Relaxed crystal structures

Sc4Bi3Se (Cmmm), relaxed in PBEsol:
{"group": "Cmmm", "cell": {"a": 8.243, "b": 11.625, "c": 4.099}, "sites": [["Sc", "4g", 0.2363, 0, 0], ["Sc", "4j", 0, 0.2417, 0.5], ["Bi", "2c", 0.5, 0, 0.5], ["Bi", "4e", 0.25, 0.25, 0], ["Se", "2d", 0, 0, 0.5]]}

Sc3ZnTl2 (P4/mmm), relaxed in r2SCAN:
{"group": "P4/mmm", "cell": {"a": 3.431, "c": 10.908}, "sites": [["Sc", "1a", 0, 0, 0], ["Sc", "2g", 0, 0, 0.3554], ["Zn", "1d", 0.5, 0.5, 0.5], ["Tl", "2h", 0.5, 0.5, 0.1805]]}
